Relaxed structures: Fm-3m LaMg3(100) on P63/mmc BN(0001)

3 cells of LaMg3(100) on 15 of BN(0001), with [001] along [11-20]; the film is strained by +0.5% and −3.3% in the plane and +1.7% along its normal. The learned potential PET-MAD placed the film on the substrate, for up to three pairs of terminations. DFT then relaxed up to 6 Å on each side of the interface, with the rest of the substrate held and the rest of the film rigid, and the same atoms of each slab alone.

The interface (90 B, 12 La, 36 Mg and 90 N atoms), relaxed in r2SCAN+rVV10:
228
Lattice="-7.5069 0 0 3.7534 -10.8352 0 0 0 46.08" pbc="T T F"
N -2.486 -10.113 6.637
N 0.016 -10.113 6.637
N 2.519 -10.113 6.637
B -3.737 -9.39 6.638
B -1.235 -9.39 6.638
B 1.268 -9.39 6.638
N -3.737 -7.946 6.637
N -1.235 -7.946 6.637
N 1.268 -7.946 6.637
B -4.988 -7.223 6.638
B -2.486 -7.223 6.638
B 0.017 -7.223 6.638
N -4.988 -5.779 6.637
N -2.486 -5.779 6.637
N 0.016 -5.779 6.637
B -3.737 -5.056 6.638
B -1.235 -5.056 6.638
B 1.268 -5.056 6.638
N -6.239 -3.611 6.637
N -3.737 -3.611 6.637
N -1.235 -3.611 6.637
B -4.988 -2.889 6.638
B -2.486 -2.889 6.638
B 0.017 -2.889 6.638
N -4.988 -1.444 6.637
N -2.486 -1.444 6.637
N 0.016 -1.444 6.637
B -6.239 -0.722 6.638
B -3.737 -0.722 6.638
B -1.234 -0.722 6.638
B -2.512 -10.122 9.96
B -0.01 -10.122 9.96
B 2.493 -10.122 9.96
N -3.763 -9.4 9.96
N -1.261 -9.4 9.96
N 1.241 -9.4 9.96
B -3.763 -7.955 9.96
B -1.261 -7.955 9.96
B 1.242 -7.955 9.96
N -2.512 -7.233 9.96
N -0.01 -7.233 9.96
N 2.493 -7.233 9.96
B -5.014 -5.788 9.96
B -2.512 -5.788 9.96
B -0.01 -5.788 9.96
N -3.763 -5.066 9.96
N -1.261 -5.066 9.96
N 1.241 -5.066 9.96
B -3.763 -3.621 9.96
B -1.261 -3.621 9.96
B 1.242 -3.621 9.96
N -5.014 -2.898 9.96
N -2.512 -2.898 9.96
N -0.01 -2.898 9.96
B -5.014 -1.454 9.96
B -2.512 -1.454 9.96
B -0.01 -1.454 9.96
N -6.266 -0.732 9.96
N -3.763 -0.732 9.96
N -1.261 -0.732 9.96
N -2.502 -10.113 13.329
N 0 -10.113 13.329
N 2.502 -10.113 13.329
B -3.753 -9.39 13.329
B -1.251 -9.39 13.329
B 1.251 -9.39 13.329
N -3.753 -7.946 13.329
N -1.251 -7.946 13.329
N 1.251 -7.946 13.329
B -2.502 -7.223 13.329
B 0 -7.223 13.329
B 2.502 -7.223 13.329
N -5.005 -5.779 13.329
N -2.502 -5.779 13.329
N 0 -5.779 13.329
B -3.753 -5.056 13.329
B -1.251 -5.056 13.329
B 1.251 -5.056 13.329
N -3.753 -3.612 13.329
N -1.251 -3.612 13.329
N 1.251 -3.612 13.329
B -5.005 -2.889 13.329
B -2.502 -2.889 13.329
B 0 -2.889 13.329
N -5.005 -1.445 13.329
N -2.502 -1.445 13.329
N 0 -1.445 13.329
B -6.256 -0.722 13.329
B -3.753 -0.722 13.329
B -1.251 -0.722 13.329
B -2.502 -10.113 16.565
B 0 -10.113 16.565
B 2.502 -10.113 16.565
N -3.753 -9.39 16.565
N -1.251 -9.39 16.565
N 1.251 -9.39 16.565
B -3.753 -7.946 16.565
B -1.251 -7.946 16.565
B 1.251 -7.946 16.565
N -2.502 -7.223 16.565
N 0 -7.223 16.565
N 2.502 -7.223 16.565
B -5.005 -5.779 16.565
B -2.502 -5.779 16.565
B 0 -5.779 16.565
N -3.753 -5.056 16.565
N -1.251 -5.056 16.565
N 1.251 -5.056 16.565
B -3.753 -3.612 16.565
B -1.251 -3.612 16.565
B 1.251 -3.612 16.565
N -5.005 -2.889 16.565
N -2.502 -2.889 16.565
N 0 -2.889 16.565
B -5.005 -1.445 16.565
B -2.502 -1.445 16.565
B 0 -1.445 16.565
N -6.256 -0.722 16.565
N -3.753 -0.722 16.565
N -1.251 -0.722 16.565
N -2.507 -10.107 19.829
N -0.002 -10.104 19.827
N 2.502 -10.107 19.829
B -3.756 -9.381 19.827
B -1.255 -9.385 19.828
B 1.251 -9.384 19.828
N -3.756 -7.937 19.822
N -1.252 -7.94 19.826
N 1.247 -7.94 19.826
B -2.503 -7.217 19.825
B -0.003 -7.214 19.824
B 2.499 -7.218 19.825
N -5.005 -5.773 19.824
N -2.507 -5.772 19.824
N -0.002 -5.77 19.825
B -1.255 -5.05 19.826
B -3.756 -5.048 19.824
B 1.251 -5.05 19.826
N -3.756 -3.603 19.83
N -1.252 -3.606 19.825
N 1.247 -3.606 19.825
B -5.009 -2.884 19.829
B -2.503 -2.883 19.829
B -0.003 -2.881 19.828
N -5.005 -1.439 19.83
N -2.506 -1.439 19.829
N -0.002 -1.435 19.833
B -6.256 -0.716 19.829
B -3.756 -0.713 19.83
B -1.255 -0.716 19.829
B -2.507 -10.101 23.128
B -0.004 -10.108 23.11
B 2.498 -10.101 23.129
N -3.758 -9.384 23.089
N -1.254 -9.383 23.097
N 1.246 -9.381 23.101
B -3.756 -7.938 23.076
B -1.261 -7.939 23.101
B 1.254 -7.938 23.102
N -5.006 -7.217 23.06
N -2.506 -7.215 23.061
B -5.014 -5.776 23.117
B -2.501 -5.775 23.117
B -0.003 -5.765 23.123
N -1.255 -5.049 23.08
N 1.249 -5.048 23.078
B -3.756 -3.6 23.103
B -1.255 -3.606 23.092
B 1.247 -3.605 23.093
N -5.007 -2.884 23.095
N -2.506 -2.881 23.091
N -0.005 -2.881 23.08
B -5.005 -1.439 23.13
B -2.509 -1.437 23.128
B -0.003 -1.442 23.118
N -3.758 -0.716 23.091
N -0.004 -7.216 23.171
N -3.758 -5.05 23.179
N -6.261 -0.714 23.174
N -1.252 -0.715 23.171
La 0.008 -0.772 26.439
La 0.01 -7.998 26.508
La -3.752 -4.385 26.502
Mg -3.746 -7.989 26.82
Mg 0.006 -4.394 26.822
Mg -3.747 -0.772 26.829
Mg -1.885 -9.813 28.472
Mg 1.899 -9.815 28.472
Mg -1.872 -6.189 28.482
Mg 1.884 -6.189 28.485
Mg -5.639 -2.569 28.473
Mg -1.857 -2.57 28.472
La -3.748 -7.996 30.414
Mg 0.006 -8.001 30.355
Mg -3.748 -4.38 30.358
La 0.007 -4.386 30.415
La -3.747 -0.773 30.414
Mg 0.006 -0.774 30.366
Mg -1.871 -9.803 32.268
Mg 1.883 -9.803 32.268
Mg -1.871 -6.191 32.268
Mg 1.883 -6.191 32.268
Mg -5.624 -2.579 32.268
Mg -1.871 -2.579 32.268
Mg -3.748 -7.997 34.166
La 0.006 -7.997 34.166
La -3.748 -4.385 34.166
Mg 0.006 -4.385 34.166
Mg -3.748 -0.774 34.166
La 0.006 -0.774 34.166
Mg -1.867 -9.803 36.013
Mg 1.889 -9.801 36.014
Mg -1.865 -6.189 36.014
Mg 1.887 -6.191 36.013
Mg -5.618 -2.577 36.014
Mg -1.867 -2.58 36.013
La -3.745 -7.995 37.886
Mg 0.009 -7.998 37.899
Mg -3.744 -4.386 37.899
La 0.009 -4.384 37.886
La -3.744 -0.772 37.886
Mg 0.009 -0.775 37.899
Mg -1.863 -9.796 39.893
Mg 1.881 -9.807 39.892
Mg -1.873 -6.195 39.892
Mg 1.891 -6.184 39.893
Mg -5.626 -2.583 39.892
Mg -1.863 -2.573 39.893

The strained slab of Fm-3m LaMg3(100) alone (12 La and 36 Mg atoms), relaxed in r2SCAN+rVV10:
48
Lattice="-7.5069 0 0 3.7534 -10.8352 0 0 0 26.88" pbc="T T F"
La -0.002 -7.964 6.783
La -3.757 -4.347 6.785
La 0.002 -0.739 6.77
Mg -3.744 -0.742 7.045
Mg -3.742 -7.966 7.054
Mg 0.011 -4.349 7.05
Mg -1.867 -9.78 8.754
Mg 1.883 -9.77 8.754
Mg -1.867 -6.153 8.758
Mg 1.879 -6.16 8.758
Mg -5.625 -2.536 8.758
Mg -1.866 -2.543 8.753
Mg 0.008 -7.969 10.61
Mg -3.743 -4.355 10.61
Mg 0.008 -0.743 10.612
La -3.745 -7.964 10.651
La 0.007 -4.347 10.656
La -3.745 -0.739 10.658
Mg -1.866 -9.771 12.484
Mg 1.887 -9.771 12.484
Mg -1.866 -6.159 12.484
Mg 1.887 -6.159 12.484
Mg -5.62 -2.548 12.484
Mg -1.866 -2.548 12.484
Mg -3.743 -7.965 14.383
La 0.01 -7.965 14.383
La -3.743 -4.354 14.383
Mg 0.01 -4.354 14.383
Mg -3.743 -0.742 14.383
La 0.01 -0.742 14.383
Mg -1.862 -9.771 16.229
Mg 1.893 -9.769 16.23
Mg -1.86 -6.157 16.23
Mg 1.891 -6.16 16.229
Mg -5.614 -2.546 16.23
Mg -1.862 -2.548 16.229
La -3.74 -7.964 18.102
Mg 0.014 -7.966 18.115
Mg -3.74 -4.355 18.115
La 0.013 -4.352 18.102
La -3.74 -0.74 18.102
Mg 0.014 -0.743 18.115
Mg -1.858 -9.764 20.11
Mg 1.885 -9.775 20.108
Mg -1.868 -6.163 20.108
Mg 1.895 -6.153 20.11
Mg -5.622 -2.552 20.108
Mg -1.858 -2.541 20.11

The interface (90 B, 12 La, 36 Mg and 90 N atoms), relaxed in r2SCAN+rVV10:
228
Lattice="-7.5069 0 0 3.7534 -10.8352 0 0 0 48" pbc="T T F"
N -2.486 -10.113 7.22
N 0.016 -10.113 7.22
N 2.519 -10.113 7.22
B -3.737 -9.39 7.22
B -1.235 -9.39 7.22
B 1.268 -9.39 7.22
N -3.737 -7.946 7.22
N -1.235 -7.946 7.22
N 1.268 -7.946 7.22
B -4.988 -7.223 7.22
B -2.486 -7.223 7.22
B 0.017 -7.223 7.22
N -4.988 -5.779 7.22
N -2.486 -5.779 7.22
N 0.016 -5.779 7.22
B -3.737 -5.056 7.22
B -1.235 -5.056 7.22
B 1.268 -5.056 7.22
N -6.239 -3.611 7.22
N -3.737 -3.611 7.22
N -1.235 -3.611 7.22
B -4.988 -2.889 7.22
B -2.486 -2.889 7.22
B 0.017 -2.889 7.22
N -4.988 -1.444 7.22
N -2.486 -1.444 7.22
N 0.016 -1.444 7.22
B -6.239 -0.722 7.22
B -3.737 -0.722 7.22
B -1.234 -0.722 7.22
B -2.512 -10.122 10.543
B -0.01 -10.122 10.543
B 2.493 -10.122 10.543
N -3.763 -9.4 10.543
N -1.261 -9.4 10.543
N 1.241 -9.4 10.543
B -3.763 -7.955 10.543
B -1.261 -7.955 10.543
B 1.242 -7.955 10.543
N -2.512 -7.233 10.543
N -0.01 -7.233 10.543
N 2.493 -7.233 10.543
B -5.014 -5.788 10.543
B -2.512 -5.788 10.543
B -0.01 -5.788 10.543
N -3.763 -5.066 10.543
N -1.261 -5.066 10.543
N 1.241 -5.066 10.543
B -3.763 -3.621 10.543
B -1.261 -3.621 10.543
B 1.242 -3.621 10.543
N -5.014 -2.898 10.543
N -2.512 -2.898 10.543
N -0.01 -2.898 10.543
B -5.014 -1.454 10.543
B -2.512 -1.454 10.543
B -0.01 -1.454 10.543
N -6.266 -0.732 10.543
N -3.763 -0.732 10.543
N -1.261 -0.732 10.543
N -2.502 -10.113 13.911
N 0 -10.113 13.911
N 2.502 -10.113 13.911
B -3.753 -9.39 13.911
B -1.251 -9.39 13.911
B 1.251 -9.39 13.911
N -3.753 -7.946 13.911
N -1.251 -7.946 13.911
N 1.251 -7.946 13.911
B -2.502 -7.223 13.911
B 0 -7.223 13.911
B 2.502 -7.223 13.911
N -5.005 -5.779 13.911
N -2.502 -5.779 13.911
N 0 -5.779 13.911
B -3.753 -5.056 13.911
B -1.251 -5.056 13.911
B 1.251 -5.056 13.911
N -3.753 -3.612 13.911
N -1.251 -3.612 13.911
N 1.251 -3.612 13.911
B -5.005 -2.889 13.911
B -2.502 -2.889 13.911
B 0 -2.889 13.911
N -5.005 -1.445 13.911
N -2.502 -1.445 13.911
N 0 -1.445 13.911
B -6.256 -0.722 13.911
B -3.753 -0.722 13.911
B -1.251 -0.722 13.911
B -2.502 -10.113 17.147
B 0 -10.113 17.147
B 2.502 -10.113 17.147
N -3.753 -9.39 17.147
N -1.251 -9.39 17.147
N 1.251 -9.39 17.147
B -3.753 -7.946 17.147
B -1.251 -7.946 17.147
B 1.251 -7.946 17.147
N -2.502 -7.223 17.147
N 0 -7.223 17.147
N 2.502 -7.223 17.147
B -5.005 -5.779 17.147
B -2.502 -5.779 17.147
B 0 -5.779 17.147
N -3.753 -5.056 17.147
N -1.251 -5.056 17.147
N 1.251 -5.056 17.147
B -3.753 -3.612 17.147
B -1.251 -3.612 17.147
B 1.251 -3.612 17.147
N -5.005 -2.889 17.147
N -2.502 -2.889 17.147
N 0 -2.889 17.147
B -5.005 -1.445 17.147
B -2.502 -1.445 17.147
B 0 -1.445 17.147
N -6.256 -0.722 17.147
N -3.753 -0.722 17.147
N -1.251 -0.722 17.147
N -2.498 -10.117 20.483
N 0.005 -10.116 20.483
N 2.507 -10.116 20.483
B -3.749 -9.394 20.483
B -1.247 -9.394 20.483
B 1.256 -9.393 20.483
N -3.748 -7.95 20.484
N -1.246 -7.949 20.482
N 1.256 -7.949 20.483
B -4.999 -7.227 20.484
B -2.497 -7.227 20.484
B 0.005 -7.227 20.483
N -5 -5.782 20.484
N -2.497 -5.783 20.484
N 0.005 -5.782 20.484
B -3.748 -5.06 20.484
B -1.246 -5.06 20.484
B 1.256 -5.059 20.484
N -6.251 -3.615 20.484
N -3.749 -3.615 20.484
N -1.247 -3.616 20.485
B -5 -2.893 20.484
B -2.498 -2.893 20.483
B 0.004 -2.893 20.484
N -5 -1.448 20.483
N -2.499 -1.448 20.483
N 0.004 -1.448 20.483
B -6.252 -0.726 20.483
B -3.749 -0.725 20.483
B -1.247 -0.726 20.484
B -2.501 -10.128 23.789
B -0.001 -10.127 23.799
B 2.504 -10.13 23.803
N -3.753 -9.405 23.805
N -1.252 -9.405 23.786
N 1.252 -9.406 23.819
B -3.754 -7.96 23.809
B -1.25 -7.961 23.805
B 1.251 -7.96 23.811
N -2.502 -7.238 23.808
N 0.001 -7.238 23.798
N 2.502 -7.238 23.807
B -5.004 -5.793 23.797
B -2.502 -5.792 23.797
B 0 -5.794 23.798
N -3.753 -5.071 23.786
N -1.251 -5.07 23.803
N 1.251 -5.072 23.794
B -3.755 -3.628 23.806
B -1.251 -3.627 23.818
B 1.252 -3.628 23.8
N -5.005 -2.904 23.794
N -2.503 -2.903 23.827
N 0.001 -2.904 23.814
B -5.005 -1.459 23.796
B -2.501 -1.457 23.804
B -0.001 -1.458 23.798
N -6.256 -0.737 23.79
N -3.754 -0.736 23.798
N -1.251 -0.737 23.779
Mg -2.8 -9.922 27.425
Mg 0.977 -9.899 27.408
Mg -2.785 -6.303 27.423
Mg 0.96 -6.308 27.434
Mg -6.551 -2.704 27.425
Mg -2.783 -2.707 27.416
Mg -4.664 -8.113 29.407
Mg -0.913 -4.504 29.41
Mg -4.662 -0.892 29.396
La -0.913 -8.117 29.475
La -4.663 -4.502 29.475
La -0.916 -0.892 29.471
Mg -2.79 -9.924 31.305
Mg 0.964 -9.922 31.32
Mg -2.788 -6.311 31.322
Mg 0.965 -6.311 31.306
Mg -6.542 -2.695 31.318
Mg -2.789 -2.696 31.308
La -4.665 -8.116 33.157
Mg -0.912 -8.116 33.157
Mg -4.665 -4.504 33.157
La -0.912 -4.504 33.157
La -4.666 -0.892 33.157
Mg -0.912 -0.892 33.157
Mg -2.789 -9.921 35.055
Mg 0.965 -9.921 35.055
Mg -2.789 -6.31 35.055
Mg 0.965 -6.31 35.055
Mg -6.542 -2.698 35.055
Mg -2.789 -2.698 35.055
Mg -4.662 -8.115 36.941
La -0.916 -8.113 36.888
La -4.669 -4.501 36.888
Mg -0.909 -4.503 36.941
Mg -4.662 -0.892 36.941
La -0.916 -0.889 36.888
Mg -2.791 -9.92 38.795
Mg 0.97 -9.914 38.797
Mg -2.783 -6.302 38.797
Mg 0.963 -6.308 38.795
Mg -6.537 -2.691 38.797
Mg -2.791 -2.696 38.795
Mg -0.914 -8.115 40.484
Mg -4.668 -4.503 40.484
Mg -0.914 -0.891 40.484
La -4.667 -8.11 40.763
La -0.913 -4.498 40.763
La -4.667 -0.886 40.763

The strained slab of Fm-3m LaMg3(100) alone (12 La and 36 Mg atoms), relaxed in r2SCAN+rVV10:
48
Lattice="-7.5069 0 0 3.7534 -10.8352 0 0 0 26.88" pbc="T T F"
Mg -2.791 -9.929 6.761
Mg 0.966 -9.923 6.756
Mg -2.787 -6.312 6.756
Mg 0.962 -6.317 6.761
Mg -6.541 -2.7 6.756
Mg -2.791 -2.705 6.761
Mg -4.665 -8.12 8.749
Mg -0.911 -4.509 8.749
Mg -4.665 -0.897 8.749
La -0.913 -8.121 8.815
La -4.666 -4.509 8.815
La -0.913 -0.897 8.815
Mg -2.789 -9.928 10.649
Mg 0.964 -6.316 10.649
Mg -2.789 -2.704 10.649
Mg 0.964 -9.927 10.663
Mg -2.79 -6.315 10.663
Mg -6.543 -2.703 10.663
La -4.666 -8.122 12.502
Mg -0.913 -8.122 12.502
Mg -4.666 -4.51 12.502
La -0.913 -4.51 12.502
La -4.666 -0.898 12.502
Mg -0.913 -0.898 12.502
Mg -2.79 -9.928 14.4
Mg 0.964 -9.928 14.4
Mg -2.79 -6.316 14.4
Mg 0.964 -6.316 14.4
Mg -6.543 -2.704 14.4
Mg -2.79 -2.704 14.4
La -0.917 -8.119 16.232
La -4.67 -4.507 16.232
La -0.917 -0.895 16.232
Mg -4.663 -8.121 16.286
Mg -0.91 -4.51 16.286
Mg -4.663 -0.898 16.286
Mg -2.791 -9.926 18.14
Mg 0.969 -9.92 18.141
Mg -2.784 -6.309 18.141
Mg 0.962 -6.314 18.14
Mg -6.538 -2.697 18.141
Mg -2.791 -2.702 18.14
Mg -0.915 -8.121 19.829
Mg -4.668 -4.509 19.829
Mg -0.915 -0.897 19.829
La -4.667 -8.116 20.108
La -0.914 -4.504 20.108
La -4.667 -0.893 20.108
